Relaxed structures: I4/mmm In(001) on Fd-3m NdPt2(111)

12 cells of In(001) on 5 of NdPt2(111), with [110] along [1-21]; the film is strained by +1.4% and −2.5% in the plane and +1.6% along its normal. The learned potential PET-MAD placed the film on the substrate, for up to three pairs of terminations. DFT then relaxed up to 6 Å on each side of the interface, with the rest of the substrate held and the rest of the film rigid, and the same atoms of each slab alone.

The interface (In60Nd30Pt60), relaxed in r2SCAN+rVV10:
150
Lattice="0 9.4795 0 -13.6824 -4.7397 0 0 0 38.4" pbc="T T F"
Nd -10.947 0.01 7.029
Nd -5.474 0.01 7.029
Nd -0.001 0.01 7.029
Nd -8.211 4.749 7.029
Nd -2.738 4.749 7.029
Pt -9.575 -2.377 8.549
Pt -12.312 2.363 8.549
Pt -6.839 2.363 8.549
Pt -1.366 2.363 8.549
Pt -4.102 7.103 8.549
Pt -12.294 -2.37 8.557
Pt -13.676 0.013 8.554
Pt -8.203 0.013 8.554
Pt -2.73 0.013 8.554
Pt -9.557 2.369 8.557
Pt -4.085 2.369 8.557
Pt -10.939 4.753 8.554
Pt -5.466 4.753 8.554
Pt -6.821 7.109 8.557
Pt -1.348 7.109 8.557
Nd -10.945 0.004 10.319
Nd -5.472 0.004 10.319
Nd 0.001 0.004 10.319
Nd -8.208 4.744 10.319
Nd -2.735 4.744 10.319
Pt -8.21 -1.58 10.838
Pt -10.946 3.16 10.838
Pt -5.473 3.16 10.838
Pt 0 3.16 10.838
Pt -2.737 7.899 10.838
Nd -10.948 -3.157 11.404
Nd -8.212 1.583 11.404
Nd -2.739 1.583 11.404
Nd -5.475 6.323 11.404
Nd -0.002 6.323 11.404
Pt -12.314 -0.79 13.103
Pt -9.578 -0.79 13.103
Pt -6.841 -0.79 13.103
Pt -4.105 -0.79 13.103
Pt -10.946 1.58 13.103
Pt -5.473 1.58 13.103
Pt 0 1.58 13.103
Pt -12.314 3.95 13.103
Pt -9.578 3.95 13.103
Pt -6.841 3.95 13.103
Pt -4.105 3.95 13.103
Pt -1.368 3.95 13.103
Pt -8.21 6.32 13.103
Pt -2.736 6.32 13.103
Pt -1.368 8.69 13.103
Nd -10.944 -3.165 14.795
Nd -8.182 1.592 14.763
Nd -2.744 1.558 14.751
Nd -5.462 6.305 14.755
Nd -0.019 6.33 14.761
Pt -13.671 -4.718 15.339
Pt -10.941 -0.043 15.265
Pt -5.501 0.01 15.309
Pt -2.708 4.75 15.31
Pt -8.216 4.758 15.34
Nd -8.196 -1.562 15.883
Nd -10.941 3.131 15.884
Nd -0.012 3.177 15.879
Nd -5.439 3.155 15.994
Nd -2.757 7.888 15.996
Pt -12.312 0.77 17.41
Pt -9.575 0.772 17.418
Pt -10.945 -1.583 17.519
Pt -5.479 -1.595 17.481
Pt -4.1 0.806 17.465
Pt -2.717 3.147 17.484
Pt -13.61 3.161 17.513
Pt -8.27 3.16 17.516
Pt -4.104 5.54 17.476
Pt -12.307 -3.92 17.576
Pt -6.857 0.803 17.584
Pt -1.381 0.764 17.559
Pt -6.824 5.502 17.564
Pt -1.348 5.546 17.591
Pt -9.579 5.559 17.573
Nd -0.096 2.971 19.249
Nd -8.099 -1.768 19.259
Nd -10.935 3.382 19.294
Nd -6.022 3.288 19.484
Nd -2.174 8.025 19.481
Pt -13.384 1.476 19.752
Pt -8.483 1.471 19.759
Pt -3.025 1.717 19.817
Pt -5.194 6.448 19.821
Pt -10.938 -2.887 19.944
In -5.214 -0.105 19.898
In -10.938 0.051 19.918
In -2.978 4.637 19.903
In -1.371 0.934 21.816
In -13.319 3.205 21.804
In -8.568 3.167 21.836
In -6.842 5.681 21.835
In -7.416 0.346 21.979
In -0.753 5.1 21.979
In -12.573 -1.997 22.173
In -9.338 -1.974 22.186
In -4.14 2.28 22.216
In -10.928 4.894 22.171
In -4.057 7.019 22.206
In -10.993 1.877 23.554
In -3.619 0.01 24.042
In -6.665 2.423 24.074
In -4.575 4.773 24.055
In -1.514 7.151 24.069
In -6.486 -1.508 24.21
In -1.733 3.214 24.188
In -13.147 -4.212 24.321
In -8.723 5.255 24.315
In -10.981 -1.305 24.486
In -13.266 -1.591 26.537
In -8.705 -1.591 26.537
In -10.986 0.779 26.537
In -6.425 0.779 26.537
In -1.864 0.779 26.537
In -13.266 3.149 26.537
In -8.705 3.149 26.537
In -4.144 3.149 26.537
In -10.986 5.519 26.537
In -6.425 5.519 26.537
In -1.864 5.519 26.537
In -4.144 7.889 26.537
In -13.266 -3.967 28.895
In -10.986 -1.597 28.895
In -6.425 -1.597 28.895
In -13.266 0.773 28.895
In -8.705 0.773 28.895
In -4.144 0.773 28.895
In -10.986 3.143 28.895
In -6.425 3.143 28.895
In -1.864 3.143 28.895
In -8.705 5.513 28.895
In -4.144 5.513 28.895
In -1.864 7.883 28.895
In -13.265 -1.592 31.275
In -8.705 -1.592 31.275
In -10.985 0.778 31.275
In -6.424 0.778 31.275
In -1.864 0.778 31.275
In -13.265 3.148 31.275
In -8.705 3.148 31.275
In -4.144 3.148 31.275
In -10.985 5.518 31.275
In -6.424 5.518 31.275
In -1.864 5.518 31.275
In -4.144 7.888 31.275

The strained slab of I4/mmm In(001) alone (In60), relaxed in r2SCAN+rVV10:
60
Lattice="0 9.4795 0 -13.6824 -4.7397 0 0 0 23.04" pbc="T T F"
In -13.226 -1.597 6.782
In -8.665 -1.597 6.782
In -10.946 0.773 6.782
In -6.385 0.773 6.782
In -1.824 0.773 6.782
In -13.226 3.143 6.782
In -8.665 3.143 6.782
In -4.104 3.143 6.782
In -10.946 5.513 6.782
In -6.385 5.513 6.782
In -1.824 5.513 6.782
In -4.104 7.883 6.782
In -13.227 -3.969 9.162
In -10.946 -1.599 9.162
In -6.385 -1.599 9.162
In -13.227 0.771 9.162
In -8.666 0.771 9.162
In -4.105 0.771 9.162
In -10.946 3.141 9.162
In -6.385 3.141 9.162
In -1.825 3.141 9.162
In -8.666 5.511 9.162
In -4.105 5.511 9.162
In -1.825 7.881 9.162
In -13.225 -1.598 11.52
In -8.665 -1.598 11.52
In -10.945 0.772 11.52
In -6.384 0.772 11.52
In -1.823 0.772 11.52
In -13.225 3.142 11.52
In -8.665 3.142 11.52
In -4.104 3.142 11.52
In -10.945 5.512 11.52
In -6.384 5.512 11.52
In -1.823 5.512 11.52
In -4.104 7.882 11.52
In -13.226 -3.973 13.879
In -10.945 -1.603 13.879
In -6.384 -1.603 13.879
In -13.226 0.766 13.879
In -8.665 0.766 13.879
In -4.104 0.766 13.879
In -10.945 3.136 13.879
In -6.384 3.136 13.879
In -1.823 3.136 13.879
In -8.665 5.506 13.879
In -4.104 5.506 13.879
In -1.823 7.876 13.879
In -13.225 -1.599 16.258
In -8.664 -1.599 16.258
In -10.945 0.771 16.258
In -6.384 0.771 16.258
In -1.823 0.771 16.258
In -13.225 3.141 16.258
In -8.664 3.141 16.258
In -4.103 3.141 16.258
In -10.945 5.511 16.258
In -6.384 5.511 16.258
In -1.823 5.511 16.258
In -4.103 7.881 16.258

The interface (In60Nd30Pt60), relaxed in r2SCAN+rVV10:
150
Lattice="0 9.4795 0 -13.6824 -4.7397 0 0 0 38.4" pbc="T T F"
Pt -13.67 -1.558 7.263
Pt -8.197 -1.558 7.263
Pt -10.933 3.182 7.263
Pt -5.46 3.182 7.263
Pt -2.724 7.921 7.263
Nd -10.948 -3.154 7.543
Nd -8.212 1.586 7.543
Nd -2.739 1.586 7.543
Nd -5.475 6.325 7.543
Nd -0.002 6.325 7.543
Pt -12.307 -0.798 9.495
Pt -9.573 -0.783 9.49
Pt -6.835 -0.798 9.495
Pt -4.1 -0.783 9.49
Pt -10.954 1.581 9.486
Pt -5.481 1.581 9.486
Pt -0.008 1.581 9.486
Pt -9.571 3.941 9.495
Pt -4.098 3.941 9.495
Pt -12.309 3.956 9.49
Pt -6.837 3.956 9.49
Pt -1.364 3.956 9.49
Pt -8.217 6.321 9.486
Pt -2.744 6.321 9.486
Pt -1.361 8.681 9.495
Nd -10.947 -3.16 11.094
Nd -8.21 1.58 11.094
Nd -2.738 1.58 11.094
Nd -5.474 6.319 11.094
Nd -0.001 6.319 11.094
Pt -10.947 -0.002 11.729
Pt -5.474 -0.002 11.729
Pt -8.21 4.738 11.729
Pt -2.737 4.738 11.729
Pt -0.001 9.477 11.729
Nd -8.213 -1.58 12.286
Nd -10.95 3.16 12.286
Nd -5.477 3.16 12.286
Nd -0.004 3.16 12.286
Nd -2.74 7.899 12.286
Pt -12.314 -3.95 13.975
Pt -10.946 -1.58 13.975
Pt -5.473 -1.58 13.975
Pt -12.314 0.79 13.975
Pt -9.578 0.79 13.975
Pt -6.841 0.79 13.975
Pt -4.105 0.79 13.975
Pt -1.368 0.79 13.975
Pt -8.21 3.16 13.975
Pt -2.736 3.16 13.975
Pt -9.578 5.53 13.975
Pt -6.841 5.53 13.975
Pt -4.105 5.53 13.975
Pt -1.368 5.53 13.975
Pt 0 7.9 13.975
Nd -8.21 -1.598 15.649
Nd -10.963 3.14 15.648
Nd -2.739 7.918 15.63
Nd -13.662 -1.618 15.65
Nd -5.487 3.133 15.652
Pt -10.928 -3.157 16.189
Pt -8.243 1.584 16.185
Pt -2.744 1.602 16.177
Pt -5.482 6.307 16.173
Pt -0.001 6.303 16.182
Nd -2.731 4.701 16.65
Nd -10.941 -0.02 16.777
Nd -5.518 -0.004 16.826
Nd -13.659 4.734 16.849
Nd -8.225 4.718 16.751
Pt -2.747 -0.032 18.347
Pt -12.33 -2.378 18.396
Pt -8.214 -0.032 18.38
Pt -12.338 2.332 18.419
Pt -4.111 2.308 18.426
Pt -1.392 2.319 18.438
Pt -6.856 2.365 18.381
Pt -10.96 4.705 18.379
Pt -5.464 4.723 18.382
Pt -0.025 4.721 18.387
Pt -6.834 7.079 18.396
Pt -4.096 7.112 18.371
Pt -1.385 7.119 18.384
Pt -9.589 -2.402 18.479
Pt -9.596 2.332 18.469
Nd -2.758 4.864 19.861
Nd -10.908 -0.03 20.148
Nd -8.297 4.716 20.094
Nd -4.985 -0.177 20.29
Nd -0.53 -0.16 20.339
In -8.071 -1.56 20.734
In -5.5 3.125 20.726
In -11.145 -3.245 20.807
In -8.078 1.516 20.792
In -0.022 3.141 20.76
In -11.103 3.166 20.763
In -5.519 6.195 20.905
In -0.046 6.21 20.934
In -2.775 1.972 21.145
In -2.87 7.018 22.2
In -3.366 4.112 23.295
In -8.775 6.375 23.309
In -5.912 1.671 23.43
In -8.661 -0.003 23.487
In -3.164 0.178 23.484
In -11.496 1.551 23.471
In -0.518 1.741 23.509
In -8.786 3.173 23.531
In -11.481 -1.539 23.615
In -5.84 -1.496 23.607
In -11.441 4.767 23.586
In -0.437 8.053 23.776
In -6.158 4.835 23.876
In -0.615 4.868 23.927
In -10.259 -2.722 26.407
In -12.539 -0.352 26.407
In -7.979 -0.352 26.407
In -3.418 -0.352 26.407
In -10.259 2.018 26.407
In -5.698 2.018 26.407
In -1.137 2.018 26.407
In -12.539 4.388 26.407
In -7.979 4.388 26.407
In -3.418 4.388 26.407
In -5.698 6.758 26.407
In -1.137 6.758 26.407
In -12.539 -2.728 28.765
In -7.979 -2.728 28.765
In -10.259 -0.358 28.765
In -5.698 -0.358 28.765
In -1.137 -0.358 28.765
In -12.539 2.012 28.765
In -7.979 2.012 28.765
In -3.418 2.012 28.765
In -10.259 4.382 28.765
In -5.698 4.382 28.765
In -1.137 4.382 28.765
In -3.418 6.752 28.765
In -10.258 -2.723 31.145
In -12.539 -0.353 31.145
In -7.978 -0.353 31.145
In -3.417 -0.353 31.145
In -10.258 2.017 31.145
In -5.698 2.017 31.145
In -1.137 2.017 31.145
In -12.539 4.387 31.145
In -7.978 4.387 31.145
In -3.417 4.387 31.145
In -5.698 6.757 31.145
In -1.137 6.757 31.145

The interface (In60Nd30Pt60), relaxed in r2SCAN+rVV10:
150
Lattice="0 9.4795 0 -13.6824 -4.7397 0 0 0 38.4" pbc="T T F"
Pt -12.291 -2.377 7.41
Pt -9.597 -2.378 7.41
Pt -8.21 0.031 7.414
Pt -2.737 0.031 7.414
Pt -12.333 2.362 7.41
Pt -9.555 2.363 7.41
Pt -6.86 2.362 7.41
Pt -4.082 2.363 7.41
Pt -1.387 2.362 7.41
Pt -10.946 4.771 7.414
Pt -5.473 4.771 7.414
Pt 0 4.771 7.414
Pt -6.818 7.102 7.41
Pt -4.124 7.101 7.41
Pt -1.345 7.102 7.41
Nd -10.948 0.003 8.502
Nd -5.475 0.003 8.502
Nd -0.002 0.003 8.502
Nd -8.212 4.742 8.502
Nd -2.739 4.742 8.502
Pt -8.21 -1.582 9.614
Pt -10.947 3.158 9.614
Pt -5.474 3.158 9.614
Pt -0.001 3.158 9.614
Pt -2.738 7.897 9.614
Nd -10.949 -3.159 10.1
Nd -8.213 1.581 10.1
Nd -2.74 1.581 10.1
Nd -5.476 6.321 10.1
Nd -0.003 6.321 10.1
Pt -12.314 -0.79 11.827
Pt -9.578 -0.79 11.827
Pt -6.841 -0.79 11.827
Pt -4.105 -0.79 11.827
Pt -10.946 1.58 11.827
Pt -5.473 1.58 11.827
Pt 0 1.58 11.827
Pt -12.314 3.95 11.827
Pt -9.578 3.95 11.827
Pt -6.841 3.95 11.827
Pt -4.105 3.95 11.827
Pt -1.368 3.95 11.827
Pt -8.21 6.32 11.827
Pt -2.736 6.32 11.827
Pt -1.368 8.69 11.827
Nd -10.946 -3.16 13.503
Nd -8.21 1.58 13.503
Nd -2.736 1.58 13.503
Nd -5.473 6.32 13.503
Nd 0 6.32 13.503
Pt -10.922 0.009 14.022
Pt -0.021 0 14.02
Pt -8.18 4.732 14.044
Pt -5.462 0.014 14.079
Pt -2.777 4.735 14.054
Nd -8.188 -1.585 14.544
Nd -10.936 3.164 14.48
Nd -0.009 3.163 14.454
Nd -2.762 7.891 14.516
Nd -5.479 3.155 14.589
Pt -12.307 -3.975 16.223
Pt -10.94 -1.586 16.217
Pt -12.32 0.775 16.231
Pt -9.579 5.512 16.243
Pt -0.003 7.886 16.232
Pt -5.49 -1.595 16.339
Pt -9.57 0.769 16.29
Pt -1.383 0.763 16.276
Pt -8.179 3.144 16.304
Pt -2.767 3.141 16.303
Pt -6.848 5.527 16.324
Pt -1.378 5.522 16.252
Pt -6.838 0.78 16.352
Pt -4.108 0.781 16.388
Pt -4.122 5.521 16.362
Nd -0.046 3.055 17.61
Nd -10.882 3.041 17.68
Nd -8.304 -1.522 17.848
Nd -2.713 7.929 17.756
Nd -5.453 3.14 17.947
Pt -10.961 -3.148 18.45
Pt -0.005 6.331 18.491
Pt -8.241 1.573 18.636
Pt -5.538 6.31 18.65
Pt -2.619 1.585 18.69
Nd -13.469 4.642 19.012
Nd -8.346 4.773 19.023
Nd -2.589 4.793 18.996
Nd -11.27 -0.084 19.086
Nd -5.464 -0.092 19.117
In -0.71 2.654 20.76
In -2.503 -0.622 20.868
In -6.899 2.53 20.949
In -10.682 -2.926 21.027
In -7.113 -2.301 20.976
In -8.647 0.193 20.975
In -3.884 2.186 21.049
In -11.041 3.02 20.974
In -5.065 5.078 21.064
In -0.195 5.987 21.113
In -13.388 -4.461 22.267
In -8.539 4.671 22.375
In -11.335 -0.262 22.48
In -4.928 -1.009 22.662
In -2.624 6.308 23.115
In -9.738 2.102 23.576
In -0.316 3.562 23.6
In -6.489 1.313 23.695
In -3.85 3.458 23.716
In -8.617 -1.322 23.807
In -2.246 0.489 23.791
In -13.154 2.537 23.791
In -6.239 5.691 23.889
In -10.977 -3.705 23.979
In -13.233 -3.934 26.137
In -10.953 -1.564 26.137
In -6.392 -1.564 26.137
In -13.233 0.806 26.137
In -8.672 0.806 26.137
In -4.112 0.806 26.137
In -10.953 3.176 26.137
In -6.392 3.176 26.137
In -1.831 3.176 26.137
In -8.672 5.545 26.137
In -4.112 5.545 26.137
In -1.831 7.915 26.137
In -13.233 -1.57 28.495
In -8.673 -1.57 28.495
In -10.953 0.8 28.495
In -6.392 0.8 28.495
In -1.832 0.8 28.495
In -13.233 3.17 28.495
In -8.673 3.17 28.495
In -4.112 3.17 28.495
In -10.953 5.54 28.495
In -6.392 5.54 28.495
In -1.832 5.54 28.495
In -4.112 7.909 28.495
In -13.233 -3.935 30.875
In -10.953 -1.565 30.875
In -6.392 -1.565 30.875
In -13.233 0.805 30.875
In -8.672 0.805 30.875
In -4.111 0.805 30.875
In -10.953 3.175 30.875
In -6.392 3.175 30.875
In -1.831 3.175 30.875
In -8.672 5.544 30.875
In -4.111 5.545 30.875
In -1.831 7.914 30.875
